Relaxed structures: amorphous SiO2/HfO2 with an oxide layer of 75% Sc and 25% Eu

Each slab has the added oxide between SiO2 below and HfO2 above. Learned potentials melted, quenched and relaxed it. DFT then relaxed only its middle, for up to 12 steps.

A slab (Eu2Hf24O108Sc6Si24), relaxed in r2SCAN:
164
Lattice="10.5 0 0 0 10.5 0 0 0 29" pbc="T T F"
O 8.869 8.301 5.492
O 10.175 5.834 5.613
O 0.759 0.532 5.749
O 6.502 7.397 5.739
O 6.655 10.052 5.742
O 0.396 3.266 5.795
O 6.299 2.237 5.878
O 8.28 4 5.893
O 0.887 8.255 6.054
Si 7.415 8.677 6.136
Si 10.03 7.358 6.18
Si 9.808 4.388 6.287
O 5.803 4.938 6.291
Si 6.811 3.659 6.485
Si 0.844 1.93 6.6
Si 6.358 0.833 6.723
Si 0.954 9.727 6.735
Si 6.037 6.415 6.934
O 2.39 1.992 7.163
O 4.859 0.7 7.439
O 2.43 9.941 7.403
O 7.738 0.859 7.622
O 4.779 7.23 7.576
O 9.678 7.114 7.743
O 10.222 1.77 7.799
O 7.6 8.695 7.778
O 10.159 9.803 7.757
Si 3.263 0.778 7.873
O 9.866 4.404 7.902
O 6.827 3.411 8.081
O 7.197 6.24 8.093
Si 9.21 0.554 8.269
Si 8.287 7.394 8.511
O 2.878 5.903 8.643
O 4.265 3.652 8.9
Si 3.914 7.117 8.919
O 1.569 3.755 9.143
Si 5.777 3.224 9.315
Si 0.038 4.184 9.336
O 3.021 1.09 9.424
Si 2.966 4.492 9.496
O 3.025 8.345 9.494
O 5.768 1.692 9.795
O 9.284 0.259 9.857
O 5.008 6.827 10.127
O 8.61 7.534 10.065
O 9.822 3.038 10.245
O 10.328 5.506 10.254
O 6.318 4.038 10.604
O 0.654 7.915 10.707
O 6.997 10.16 10.734
Si 2.142 8.527 10.843
Si 9.893 6.917 10.888
Si 5.772 0.645 11.018
Si 3 0.697 10.982
O 3.011 4.818 11.057
O 4.393 10.299 11.122
O 1.81 10.094 11.177
Si 8.491 10.482 11.233
Si 5.597 6.942 11.608
Si 9.446 2.792 11.766
O 7.023 6.12 11.799
O 8.454 1.503 11.902
Si 6.906 4.522 12.006
O 3.046 1.864 12.051
O 2.782 7.922 12.197
O 6.069 8.342 12.238
O 8.392 3.917 12.335
O 5.888 1.405 12.444
O 9.522 6.91 12.44
O 8.96 9.515 12.419
O 0.117 2.599 12.84
Sc 2.748 5.682 12.822
O 4.717 6.353 12.841
O 6.109 4.075 13.345
Sc 7.83 7.67 13.297
Eu 0.473 8.634 13.54
Sc 4.477 8.591 13.586
Sc 4.163 1.6 13.71
Sc 7.199 2.317 13.702
O 1.257 6.521 13.92
O 3.492 10.252 14.038
O 0.741 0.477 14.437
Si 10.492 1.921 14.359
O 3.408 4.802 14.483
O 8.892 1.652 14.638
O 7.188 6.374 14.802
O 9.121 8.26 14.847
O 6.104 9.032 14.819
O 6.085 1.41 15.005
Hf 5.213 5.437 15.021
O 4.062 7.4 15.194
O 3.226 1.929 15.433
O 0.583 3.027 15.378
Eu 7.878 10.154 15.486
O 1.57 8.681 15.569
Sc 1.926 6.66 15.718
Hf 2.376 10.467 15.788
O 5.622 3.873 16.071
Hf 8.591 6.822 16.348
Hf 2.089 3.055 16.627
Hf 5.342 8.242 16.651
Hf 5.792 2.173 16.949
O 2.178 5.033 16.924
O 4.036 9.868 16.887
O 7.398 8.239 17.021
O 5.073 6.29 17.114
O 0.088 6.562 17.058
O 1.379 1.09 17.226
O 7.305 0.706 17.258
O 8.094 5.174 17.264
O 4.179 1.767 17.962
O 1.28 3.364 18.54
O 6.765 2.814 18.596
Hf 0.944 5.384 18.593
O 4.745 8.35 18.696
Hf 4.244 10.49 18.91
O 9.288 2.639 18.974
Hf 7.967 4.388 19.008
Hf 7.904 1.147 19.137
Hf 0.67 1.498 19.13
Hf 4.582 6.419 19.111
O 9.668 0.185 19.511
O 2.714 5.752 19.48
O 2.419 0.242 19.597
O 6.112 0.205 19.617
O 9.704 5.267 19.583
O 6.198 5.382 19.597
O 0.871 1.499 21.23
O 4.374 1.494 21.229
O 7.879 1.498 21.233
O 0.874 6.75 21.242
O 4.377 6.745 21.238
O 7.882 6.747 21.237
O 0.878 4.222 21.438
O 4.374 4.218 21.427
O 7.879 4.221 21.432
O 0.878 9.469 21.43
O 4.379 9.467 21.424
O 7.883 9.47 21.427
Hf 2.629 0.085 21.709
Hf 6.13 0.085 21.713
Hf 9.63 0.089 21.715
Hf 2.627 5.336 21.725
Hf 6.127 5.335 21.718
Hf 9.629 5.339 21.726
Hf 0.876 2.747 22.82
Hf 4.375 2.747 22.815
Hf 7.877 2.749 22.819
Hf 0.879 8.003 22.825
Hf 4.38 8.001 22.819
Hf 7.881 8.001 22.82
O 2.624 1.454 23.18
O 6.126 1.454 23.186
O 9.627 1.456 23.19
O 6.123 3.896 23.242
O 2.629 6.708 23.196
O 6.132 6.705 23.19
O 9.628 6.709 23.2
O 6.13 9.148 23.241
O 2.632 9.15 23.243
O 9.63 9.152 23.247
O 2.628 3.896 23.252
O 9.626 3.898 23.252

A slab (Eu2Hf24O108Sc6Si24), relaxed in r2SCAN:
164
Lattice="10.5 0 0 0 10.5 0 0 0 29" pbc="T T F"
O 4.819 0.511 5.429
O 2.461 5.691 5.593
O 5.513 8.206 5.581
O 7.657 6.452 5.735
O 1.726 8.403 5.696
O 7.354 10.024 5.697
O 10.147 10.12 5.67
O 2.208 0.648 5.758
O 3.628 3.132 5.784
O 5.112 5.533 5.77
O 10.402 6.494 5.963
Si 5.764 9.775 6.025
Si 3.611 1.467 6.106
Si 3.704 4.766 6.196
Si 6.106 6.777 6.173
Si 1.471 6.856 6.231
Si 1.202 9.896 6.176
Si 8.765 9.824 6.514
Si 8.962 6.721 6.705
O 8.879 8.307 7.11
O 5.441 9.821 7.632
O 8.666 0.412 7.704
O 3.866 1.414 7.706
O 3.632 4.993 7.817
O 1.766 6.825 7.84
O 6.324 6.992 7.779
O 1.096 9.805 7.78
O 8.414 3.063 7.851
O 8.94 5.704 7.985
Si 5.03 0.634 8.523
Si 7.987 1.631 8.501
O 6.371 1.542 8.573
Si 3.048 6.274 8.661
Si 8.961 4.293 8.781
O 4.09 7.516 8.86
O 0.04 3.918 9.142
O 0.426 1.389 9.18
Si 5.614 7.175 9.23
Si 1.118 10.42 9.268
O 2.531 0.39 9.832
O 4.897 0.067 10.036
O 8.391 1.244 10.045
O 5.456 5.719 9.992
Si 0.621 2.725 10.077
O 7.999 4.259 10.085
O 2.78 5.854 10.144
O 6.274 8.164 10.365
O 0.592 9.354 10.409
O 1.95 3.28 10.766
Si 3.588 10.486 10.994
O 10.159 2.534 11.376
Si 8.866 1.575 11.538
Sc 1.619 5.343 11.531
Si 4.906 5.452 11.504
O 3.003 9.016 11.511
Si 7.527 4.01 11.617
Si 1.395 8.72 11.715
O 5.982 4.305 11.967
Si 6.285 8.063 12.017
O 1.05 7.193 12.067
O 3.675 0.996 12.2
O 7.72 2.511 12.19
O 5.205 6.846 12.323
O 3.631 4.909 12.4
O 8.456 5.032 12.444
O 7.819 7.574 12.406
O 9.261 0.382 12.563
Eu 2.497 2.642 12.904
O 5.924 9.227 13.078
O 0.979 9.518 13.11
O 1.077 4.583 13.286
Si 8.091 6.307 13.355
Si 0.047 0.286 13.594
O 0.814 1.637 13.786
O 6.755 6.049 14.292
Sc 4.469 5.19 14.511
O 9.241 6.2 14.514
Hf 0.815 5.768 14.736
O 3.674 3.353 14.79
O 2.812 6.377 14.87
Sc 6.222 9.518 15.03
O 10.03 10.324 15.093
O 2.968 0.256 15.197
O 8.033 8.618 15.42
Eu 2.668 8.674 15.466
O 0.327 7.881 15.818
Si 9.536 8.977 15.834
Sc 7.704 5.372 15.885
O 5.555 0.755 15.994
Hf 3.67 1.824 16.022
O 0.516 4.401 16.013
O 5.96 4.451 16.035
O 4.923 8.378 16.14
O 2.163 2.081 17.42
O 9.629 9.349 17.463
O 1.841 9.308 17.618
O 4.662 2.565 17.731
O 9.667 6.035 17.69
O 7.089 6.167 17.662
O 4.559 5.989 17.766
O 1.746 6.125 17.8
O 6.823 9.54 17.823
Sc 0.565 0.799 17.946
O 10.05 2.529 17.861
O 7.217 2.617 17.874
Hf 5.691 7.712 17.926
Hf 5.996 0.951 17.961
Hf 0.414 4.37 17.983
Hf 5.698 4.29 18.09
Hf 0.443 7.683 18.087
O 4.307 0.385 18.891
Sc 3.11 2.504 19.239
Hf 3.136 5.978 19.245
O 4.185 7.944 19.21
Hf 8.586 2.466 19.317
Hf 8.344 6.046 19.325
Hf 2.937 9.543 19.327
Hf 8.295 9.501 19.279
O 9.52 0.614 19.355
O 4.216 4.265 19.504
O 9.468 4.326 19.509
O 9.486 7.816 19.508
O 1.726 4.223 19.592
O 1.728 0.734 19.7
O 6.938 4.455 19.728
O 6.935 7.747 19.715
O 7.046 0.786 19.76
O 1.675 7.79 19.757
O 2.878 2.527 21.372
O 8.131 2.527 21.39
O 2.874 6.025 21.371
O 8.126 6.031 21.389
O 2.88 9.54 21.373
O 8.135 9.537 21.39
O 0.349 2.527 21.576
O 5.605 2.529 21.582
O 0.346 6.026 21.572
O 5.601 6.031 21.575
O 0.352 9.529 21.577
O 5.606 9.532 21.581
Hf 1.466 0.779 21.858
Hf 6.721 0.78 21.875
Hf 1.462 4.277 21.855
Hf 6.716 4.28 21.871
Hf 1.461 7.778 21.854
Hf 6.716 7.78 21.872
Hf 4.126 2.528 22.962
Hf 9.383 2.525 22.972
Hf 4.124 6.028 22.96
Hf 9.38 6.025 22.971
Hf 4.128 9.532 22.96
Hf 9.385 9.527 22.973
O 2.835 0.784 23.333
O 2.831 4.28 23.329
O 8.085 4.278 23.346
O 2.832 7.781 23.323
O 8.086 7.78 23.346
O 0.032 0.776 23.393
O 5.275 0.779 23.394
O 8.089 0.779 23.351
O 0.028 4.276 23.39
O 5.271 4.282 23.39
O 0.028 7.773 23.388
O 5.271 7.779 23.391

A slab (Eu2Hf24O108Sc6Si24), relaxed in r2SCAN:
164
Lattice="10.5 0 0 0 10.5 0 0 0 29" pbc="T T F"
O 3.032 5.545 5.291
O 1.016 7.548 5.326
O 3.666 2.724 5.368
O 10.329 9.98 5.516
O 8.821 7.913 5.592
O 6.169 8.656 5.716
O 4.324 0.111 5.753
O 1.853 0.997 5.899
O 9.912 2.078 6.013
O 6.963 6.157 5.956
Si 2.386 6.914 5.973
O 3.54 8.05 5.954
Si 10.304 8.427 5.995
Si 3.625 4.202 6.058
Si 3.38 1.358 6.22
Si 0.332 0.782 6.335
Si 7.364 7.682 6.26
Si 4.714 9.126 6.297
O 7.902 3.769 6.444
O 5.187 4.408 6.425
O 10.488 4.592 6.736
Si 6.7 4.818 6.802
Si 9.413 3.357 6.88
O 2.556 3.998 7.281
O 1.871 6.428 7.457
O 10.494 8.426 7.625
Si 1.29 4.928 7.693
O 3.558 1.579 7.827
O 0.295 0.471 7.938
O 7.48 7.823 7.859
O 4.841 9.188 7.899
O 9.469 2.91 8.441
O 6.757 5.049 8.413
Si 10.331 9.633 8.714
O 4.723 3.605 9.041
Si 4.262 2.075 9.186
O 0.942 4.49 9.247
O 8.837 9.549 9.296
Si 5.069 9.829 9.349
O 5.406 0.918 9.397
Si 7.685 8.391 9.357
Si 10.178 3.533 9.735
Si 5.679 4.814 9.662
O 0.957 9.406 9.838
O 6.337 9.054 9.954
O 4.79 6.023 10.22
O 3.721 9.463 10.174
O 3.24 1.935 10.419
O 8.053 7.235 10.427
O 9.285 4.615 10.517
O 10.467 2.332 10.79
Si 2.222 9.358 10.821
O 6.644 4.248 10.869
Si 8.071 4.365 11.597
O 2.214 7.928 11.568
O 2.092 0.096 11.885
Si 3.078 1.423 11.946
O 8.961 0.373 11.959
Sc 4.413 7.184 11.953
Si 9.582 1.846 12.104
Eu 1.417 5.75 12.097
Si 7.755 7.159 12.051
O 8.416 2.963 12.33
O 8.259 5.671 12.541
O 6.253 7.238 12.523
O 4.451 0.992 12.643
O 2.424 2.704 12.688
O 8.612 8.361 12.72
O 6.606 10.067 12.767
Si 8.194 9.896 13.043
O 3.276 6.134 13.179
O 4.14 8.958 13.319
O 0.091 1.78 13.376
Si 5.137 10.245 13.489
O 0.644 4.348 13.646
O 0.456 6.974 13.563
Si 1.285 2.877 13.846
Sc 1.983 8.459 13.824
O 8.641 10.296 14.548
O 5.503 0.187 14.99
O 1.311 9.866 14.968
O 5.522 5.365 15.106
O 1.648 2.257 15.258
Hf 0.406 5.921 15.36
O 2.11 7.332 15.442
Sc 0.05 0.904 15.476
O 9.036 5.084 15.516
Sc 3.679 5.953 15.491
Sc 7.228 5.931 15.648
Sc 7.232 0.907 15.651
O 8.842 2.196 15.657
O 2.022 4.792 15.748
O 10.321 7.383 16.94
O 4.091 7.459 17.065
O 7.237 7.508 17.084
Eu 1.952 8.886 17.091
O 6.788 2.2 17.159
Hf 8.99 3.479 17.177
O 10.386 10.179 17.243
O 0.278 2.294 17.272
O 3.73 2.393 17.34
O 7.256 10.08 17.278
O 0.164 4.769 17.385
O 7.135 4.76 17.357
O 3.854 4.891 17.402
O 3.879 10.066 17.41
Hf 1.984 3.529 17.464
Hf 5.464 8.805 17.683
Hf 8.92 8.756 17.685
Hf 5.37 3.509 17.811
O 1.91 7.254 18.732
O 8.837 2.103 18.802
Hf 0.178 6.152 18.834
Hf 3.696 6.277 18.838
Hf 0.196 0.976 18.869
Hf 3.614 0.952 18.853
Hf 7.151 0.985 18.897
Hf 7.244 6.139 18.91
O 1.927 2.104 19.05
O 5.517 7.374 19.117
O 8.94 7.38 19.114
O 1.968 4.788 19.229
O 1.863 10.127 19.244
O 5.413 2.102 19.25
O 8.907 4.86 19.288
O 5.547 10.047 19.31
O 8.891 10.056 19.316
O 5.495 4.838 19.351
O 0.181 0.726 20.956
O 3.689 0.727 20.951
O 7.192 0.722 20.96
O 0.178 5.973 20.956
O 3.687 5.972 20.953
O 7.183 5.972 20.956
O 0.182 3.448 21.145
O 7.182 3.444 21.145
O 3.685 3.451 21.146
O 0.186 8.701 21.148
O 3.69 8.702 21.136
O 7.192 8.697 21.148
Hf 1.933 4.569 21.438
Hf 5.436 4.569 21.44
Hf 8.931 4.567 21.438
Hf 1.939 9.82 21.434
Hf 5.443 9.82 21.434
Hf 8.939 9.82 21.445
Hf 0.184 1.984 22.537
Hf 3.686 1.985 22.535
Hf 7.184 1.984 22.541
Hf 0.183 7.234 22.537
Hf 3.686 7.237 22.53
Hf 7.185 7.232 22.538
O 1.94 0.696 22.902
O 5.437 0.696 22.904
O 8.939 0.695 22.917
O 1.934 5.948 22.902
O 5.436 5.947 22.908
O 8.933 5.943 22.908
O 1.933 3.137 22.965
O 5.434 3.138 22.969
O 8.933 3.136 22.966
O 1.939 8.387 22.959
O 5.434 8.388 22.96
O 8.936 8.385 22.973

A slab (Eu2Hf24O108Sc6Si24), relaxed in r2SCAN:
164
Lattice="10.5 0 0 0 10.5 0 0 0 29" pbc="T T F"
O 9.397 2.346 5.238
O 8.346 4.826 5.245
O 0.727 4.237 5.272
Si 9.644 3.925 5.64
O 1.41 1.772 5.708
O 10.32 10.194 5.729
O 3.377 3.662 5.915
O 6.551 6.678 5.852
Si 10.37 1.303 6.024
Si 1.814 3.294 6.118
O 2.364 9.515 6.233
Si 7.235 5.285 6.362
O 6.019 4.172 6.507
O 4.699 8.564 6.457
Si 0.819 9.331 6.684
O 4.219 6.012 6.777
Si 5.361 7.169 6.844
Si 4.443 4.417 6.899
O 0.429 7.787 7.012
O 9.6 4.135 7.227
Si 3.451 9.07 7.361
O 9.992 1.498 7.606
O 1.483 3.366 7.716
O 7.773 5.666 7.871
O 2.749 7.837 8.199
O 0.869 9.965 8.184
Si 0.24 4.218 8.345
O 4.112 3.984 8.424
Si 1.226 7.245 8.361
O 5.928 7.349 8.371
O 4.053 10.207 8.364
O 0.948 5.666 8.457
Si 10.428 0.563 8.859
Si 7.179 6.608 9.044
O 9.219 10.097 9.343
O 8.305 7.628 9.492
O 0.412 7.883 9.646
O 4.174 1.707 9.847
O 10.303 3.718 9.812
Si 3.826 3.264 9.853
Si 4.172 0.103 9.956
O 0.672 1.324 10.049
Si 9.489 8.604 9.957
O 6.568 5.852 10.336
O 2.319 3.434 10.41
O 2.91 9.805 10.605
Si 0.856 2.809 10.703
O 4.801 3.991 10.928
O 5.448 10.264 10.986
Si 5.397 5.416 11.342
O 9.317 8.908 11.516
O 4.185 6.462 11.63
Si 2.608 9.901 12.206
O 7.476 1.074 12.261
O 0.485 2.757 12.256
Si 6.343 10.479 12.35
O 2.884 0.924 12.567
O 8.44 6.777 12.665
O 1.138 9.452 12.701
O 6.107 5.226 12.81
Si 8.581 8.383 12.815
O 7.005 8.976 12.828
Si 3.283 7.055 12.876
O 3.577 8.685 12.869
O 1.813 6.489 13.028
Eu 8.957 2.308 13.325
Si 7.542 5.758 13.569
O 5.432 0.089 13.769
O 8.329 4.399 13.77
Sc 1.922 2.039 13.913
O 2.904 3.929 14.046
O 9.448 8.909 14.079
Si 0.461 9.603 14.197
O 4.095 6.717 14.304
Sc 4.73 4.555 14.433
Sc 5.571 8.226 14.446
O 0.293 0.716 14.451
O 5.634 2.667 14.506
Sc 1.374 5.108 14.461
O 6.897 6.747 14.692
Si 4.888 1.243 14.855
O 0.389 3.335 14.909
O 3.325 1.262 15.126
O 1.379 8.839 15.286
O 8.313 1.864 15.418
O 4.717 8.771 16.115
O 5.429 4.587 16.235
O 1.831 5.845 16.217
Sc 2.754 7.739 16.216
O 5.585 1.013 16.346
Hf 9.845 2.716 16.419
Hf 6.735 2.924 16.43
O 8.374 4.066 16.539
Hf 4.814 10.095 17.66
O 2.881 9.116 17.807
O 0.152 3.966 17.878
O 10.394 1.395 17.972
O 7.553 1.736 17.95
O 3.359 6.677 18.034
Sc 5.121 5.479 18.103
O 6.764 6.782 18.108
O 10.295 9.389 18.149
O 6.842 9.616 18.064
O 3.318 1.047 18.23
Eu 8.596 5.445 18.267
O 0.044 6.611 18.252
Hf 1.714 5.309 18.385
O 6.426 3.969 18.458
O 3.559 4.109 18.456
Hf 1.521 10.451 18.525
Hf 8.602 10.498 18.491
O 4.916 9.141 19.503
Hf 3.317 2.535 19.62
Hf 6.748 8.034 19.62
Hf 7.075 2.617 19.71
Hf 10.442 2.773 19.668
Hf 3.314 7.89 19.686
Hf 10.295 7.946 19.701
O 8.744 3.813 19.82
O 1.595 3.839 19.909
O 8.529 9.109 19.909
O 1.594 9.11 19.986
O 1.555 1.313 20.088
O 8.703 1.252 20.135
O 5.189 1.783 20.074
O 1.721 6.535 20.123
O 5.068 6.627 20.133
O 8.612 6.685 20.18
O 3.385 2.526 21.777
O 6.886 2.528 21.778
O 10.38 2.53 21.779
O 3.385 7.778 21.789
O 6.886 7.78 21.79
O 10.378 7.781 21.791
O 3.387 -0.001 21.974
O 6.888 0 21.977
O 10.386 0.002 21.977
O 3.388 5.253 21.98
O 6.889 5.253 21.982
O 10.388 5.255 21.985
Hf 1.637 1.115 22.26
Hf 5.139 1.114 22.26
Hf 8.636 1.118 22.263
Hf 1.637 6.367 22.274
Hf 5.139 6.366 22.274
Hf 8.637 6.371 22.277
Hf 3.388 3.777 23.363
Hf 6.888 3.777 23.365
Hf 10.387 3.779 23.366
Hf 3.387 9.033 23.369
Hf 6.887 9.032 23.372
Hf 10.386 9.034 23.373
O 1.636 2.485 23.731
O 5.137 2.484 23.732
O 8.636 2.485 23.738
O 1.634 7.738 23.744
O 5.136 7.737 23.746
O 1.641 4.925 23.797
O 5.138 4.924 23.796
O 8.639 4.926 23.798
O 8.634 7.738 23.752
O 1.638 10.18 23.791
O 5.136 10.18 23.792
O 8.637 10.181 23.794

A slab (Eu2Hf24O108Sc6Si24), relaxed in r2SCAN:
164
Lattice="10.5 0 0 0 10.5 0 0 0 29" pbc="T T F"
O 6.332 1.3 5.231
O 9.19 0.723 5.252
O 3.861 0.31 5.395
O 1.359 10.039 5.478
O 3.289 8.157 5.658
O 3.444 5.372 5.811
Si 7.74 1.018 6.006
Si 2.856 9.693 6.041
Si 10.483 0.13 6.123
Si 4.929 1.329 6.085
O 4.402 2.863 6.165
Si 3.821 6.833 6.438
O 5.456 6.79 6.455
O 7.414 4.981 6.724
O 1.947 3.514 6.81
Si 3.469 4.04 6.761
O 8.003 7.577 6.821
O 7.447 10.14 6.788
O 0.426 1.409 6.993
O 7.867 2.301 6.992
O 9.841 3.925 6.959
O 9.927 9.384 6.997
Si 6.879 6.454 7.149
Si 0.567 2.962 7.385
Si 8.284 3.799 7.42
Si 8.409 9.022 7.426
O 5.157 0.792 7.619
O 3.045 9.826 7.671
O 3.082 6.84 7.916
O 3.98 4.497 8.266
O 5.314 8.679 8.439
Si 4.472 10.071 8.444
O 6.716 6.516 8.768
O 0.556 2.949 9.003
O 8.104 3.951 9.012
O 8.279 9.181 9.018
Si 3.441 5.788 9.085
Si 5.722 7.516 9.533
Si 9.715 3.63 9.836
O 3.989 0.096 9.882
O 4.482 6.609 10.027
O 2.275 5.361 10.128
O 10.124 5.151 10.292
Si 7.882 9.071 10.568
O 6.512 8.229 10.738
O 9.794 2.657 11.141
Si 0.915 5.734 11.067
O 1.822 1.469 11.175
O 0.979 7.334 11.239
Si 3.128 0.437 11.25
O 7.728 0.033 11.363
O 4.922 4.15 11.356
O 9.052 8.591 11.611
O 2.439 9.52 11.659
Si 0.463 1.825 12.008
Sc 3.408 5.213 12.123
O 4.227 1.016 12.231
Si 2.062 8.084 12.248
O 10.235 0.414 12.392
O 1.355 4.98 12.435
O 3.331 7.125 12.452
Si 8.95 9.988 12.492
Si 5.683 4.226 12.756
O 6.11 5.83 12.879
Eu 6.136 0.684 13.148
O 6.73 3.082 13.197
O 0.754 2.607 13.388
O 5.634 8.706 13.412
O 1.345 8.258 13.705
O 4.326 4.205 13.798
Si 6.129 7.188 13.811
O 8.147 9.939 13.851
O 7.623 7.168 14.407
O 9.679 5.206 14.479
Hf 0.892 4.141 14.641
O 4.635 0.567 14.861
O 2.157 5.991 15.003
O 5.07 6.928 15.046
Si 1.586 7.536 15.137
Eu 8.018 3.341 15.18
Sc 4.686 9.114 15.229
O 7.438 1.244 15.266
Sc 4.367 2.375 15.552
Sc 4.106 5.299 15.584
Hf 8.91 6.584 15.691
Si 7.942 10.251 15.715
O 10.19 3.224 15.931
O 2.7 3.577 15.868
O 5.861 3.759 15.893
O 0.165 7.415 15.898
O 2.699 8.473 15.945
O 6.598 9.247 15.933
O 9.434 9.695 15.986
O 8.439 5.109 17.002
O 4.392 2.345 17.643
O 4.327 4.988 17.631
O 8.1 7.661 17.601
O 4.598 10.106 17.645
O 7.783 10.457 17.588
O 8.027 2.685 17.744
O 1.057 5.026 17.692
O 4.674 7.637 17.76
Sc 9.771 8.951 17.802
O 1.078 2.444 17.894
Sc 6.141 3.689 17.939
Hf 9.879 3.714 17.909
Hf 2.985 8.796 18.026
Hf 2.672 3.759 18.08
O 1.115 8.048 18.105
Hf 6.333 9.037 18.058
O 9.892 0.042 19.05
O 2.597 10.479 19.081
Hf 4.536 1.053 19.212
Hf 8.003 1.206 19.166
O 6.399 5.242 19.199
Hf 8.095 6.401 19.237
Hf 4.583 6.279 19.261
Hf 0.987 6.384 19.263
Hf 0.989 1.162 19.354
O 9.726 5.202 19.367
O 2.757 5.23 19.532
O 6.28 10.45 19.533
O 6.202 2.432 19.634
O 2.869 2.464 19.74
O 9.751 2.49 19.706
O 2.982 7.715 19.731
O 6.376 7.725 19.704
O 9.713 7.7 19.731
O 1.052 1.31 21.352
O 4.548 1.311 21.354
O 8.051 1.31 21.354
O 1.052 6.561 21.357
O 4.549 6.56 21.358
O 8.048 6.562 21.358
O 1.049 3.832 21.545
O 8.05 3.833 21.548
O 1.049 9.082 21.548
O 4.553 9.085 21.547
O 4.55 3.833 21.55
O 8.049 9.082 21.551
Hf 2.799 2.715 21.838
Hf 6.299 2.715 21.838
Hf 9.8 2.714 21.838
Hf 2.8 7.965 21.841
Hf 6.298 7.963 21.844
Hf 9.8 7.964 21.842
Hf 1.05 0.049 22.934
Hf 4.551 0.049 22.936
Hf 8.05 0.048 22.937
Hf 1.05 5.298 22.936
Hf 4.549 5.299 22.939
Hf 8.05 5.298 22.937
O 2.798 1.338 23.311
O 6.301 1.333 23.305
O 9.799 1.334 23.307
O 2.799 6.589 23.313
O 6.297 6.584 23.313
O 9.8 6.585 23.311
O 2.797 4.147 23.365
O 6.301 4.143 23.367
O 9.8 4.145 23.365
O 2.801 9.399 23.364
O 6.299 9.393 23.372
O 9.8 9.395 23.368

A slab (Eu2Hf24O108Sc6Si24), relaxed in r2SCAN:
164
Lattice="10.5 0 0 0 10.5 0 0 0 29" pbc="T T F"
O 3.067 4.83 5.279
O 4.667 7.1 5.348
O 5.625 4.54 5.399
O 2.52 8.545 5.475
O 5.421 1.825 5.66
O 1.335 2.779 5.689
O 0.708 10.421 5.732
Si 4.436 5.567 5.793
O 0.04 7.7 5.809
O 4.965 9.688 5.792
O 9.241 5.176 5.92
Si 4.02 8.399 6.084
O 3.071 0.876 6.181
O 7.597 3.036 6.159
Si 1.106 8.886 6.192
Si 1.522 1.25 6.295
Si 5.995 3.208 6.264
Si 2.011 4.146 6.322
Si 4.64 0.647 6.426
Si 10.241 6.297 6.587
O 1.077 5.396 6.775
Si 8.636 4.002 6.889
O 4.352 5.691 7.414
O 9.753 3.099 7.63
O 2.792 3.655 7.675
O 3.855 8.33 7.714
O 1.115 1.322 7.84
O 5.402 3.393 7.789
O 1.316 8.785 7.819
O 5.012 0.699 8.01
O 7.817 4.798 8.046
O 9.558 6.74 8.007
Si 4.153 4.334 8.273
Si 10.461 2.067 8.648
Si 2.661 8.774 8.736
Si 8.626 5.834 8.975
O 2.957 10.218 9.364
Si 4.322 0.579 9.476
O 9.507 1.042 9.463
O 0.758 2.948 9.795
O 9.808 5.089 9.779
O 4.19 4.536 9.857
O 2.503 7.727 9.976
O 3.905 1.989 10.116
O 7.72 6.53 10.118
O 5.268 10.263 10.487
Si 10.284 3.883 10.659
Si 4.381 3.304 10.932
Si 8.979 1.303 10.997
O 7.505 8.878 11.003
O 7.416 0.969 11.088
O 9.078 2.93 11.172
Si 6.588 10.128 11.37
Si 8.011 7.415 11.487
Si 3.026 7.706 11.5
O 5.796 3.158 11.605
O 9.597 7.377 11.806
O 4.522 7.993 11.813
O 3.32 3.663 12.141
O 0.314 4.553 12.056
O 9.732 0.585 12.208
O 2.617 6.198 12.152
O 1.937 8.569 12.433
Sc 0.586 6.69 12.728
O 7.267 7.103 12.915
O 8.223 4.631 13.037
Si 3.37 4.996 13.05
O 6.233 10.017 12.996
Si 9.734 4.16 13.294
O 4.839 5.432 13.564
Eu 6.367 3.409 13.668
Eu 5.329 7.78 13.824
O 10.074 2.753 13.893
Si 1.862 8.972 14.076
Hf 9.777 0.773 14.203
O 10.23 5.453 14.23
O 7.467 1.512 14.372
O 2.479 4.741 14.385
O 0.98 10.277 14.358
Si 7.039 10.448 14.405
O 8.471 9.728 14.543
O 1.113 7.587 14.559
O 3.37 9.24 14.643
Sc 8.107 6.104 14.744
O 4.665 2.455 15.166
O 7.656 4.26 15.454
O 5.906 9.966 15.496
O 6.57 7.122 15.621
Sc 4.011 0.457 15.712
Hf 3.214 3.641 15.972
Hf 0.884 5.88 15.962
O 9.822 1.632 16.174
O 2.571 1.749 16.326
O 1.231 3.928 16.424
O 9.441 6.487 16.388
O 2.689 6.534 16.454
Hf 8.587 3.145 16.786
Sc 6.223 8.258 17.156
Hf 0.906 1.871 17.452
O 3.882 4.449 17.75
O 4.343 10.466 17.758
O 7.323 9.893 17.902
O 0.791 10.491 17.917
O 7.384 2.299 18.023
O 7.885 4.764 17.996
O 0.749 5.894 18.161
O 10.017 3.121 18.318
Sc 6.051 0.871 18.394
Hf 9.12 6.349 18.367
Hf 2.95 6.46 18.353
O 4.578 7.728 18.377
O 7.381 7.41 18.612
O 2.113 2.74 19.082
O 2.216 8.121 19.23
O 9.701 8.06 19.305
Sc 0.661 4.237 19.546
Hf 3.914 9.353 19.468
Hf 0.652 9.466 19.535
O 5.503 2.456 19.605
Hf 3.872 3.598 19.6
Hf 7.192 3.813 19.578
Hf 7.915 9.099 19.6
O 5.721 4.995 20.028
O 2.549 5.213 20.028
O 5.848 10.106 20.027
O 9.276 5.123 20.07
O 2.394 10.483 20.116
O 9.353 10.451 20.087
O 0.584 3.931 21.685
O 4.082 3.929 21.686
O 7.581 3.93 21.684
O 0.583 9.181 21.683
O 4.082 9.179 21.684
O 7.583 9.18 21.681
O 0.584 1.208 21.878
O 4.084 1.207 21.878
O 7.583 1.207 21.877
O 0.584 6.457 21.878
O 4.083 6.456 21.881
O 7.584 6.456 21.877
Hf 2.333 0.094 22.168
Hf 5.833 0.094 22.167
Hf 9.334 0.095 22.166
Hf 2.333 5.343 22.17
Hf 5.833 5.343 22.169
Hf 9.334 5.344 22.169
Hf 0.584 2.679 23.267
Hf 4.084 2.679 23.269
Hf 7.583 2.679 23.268
Hf 0.584 7.931 23.268
Hf 4.085 7.929 23.268
Hf 7.584 7.929 23.265
O 2.331 3.974 23.644
O 5.833 3.975 23.643
O 9.333 3.973 23.641
O 2.331 9.224 23.642
O 5.834 9.225 23.641
O 9.332 9.223 23.639
O 2.334 1.532 23.692
O 5.833 1.533 23.692
O 9.333 1.532 23.691
O 2.333 6.783 23.694
O 5.835 6.784 23.691
O 9.334 6.782 23.693
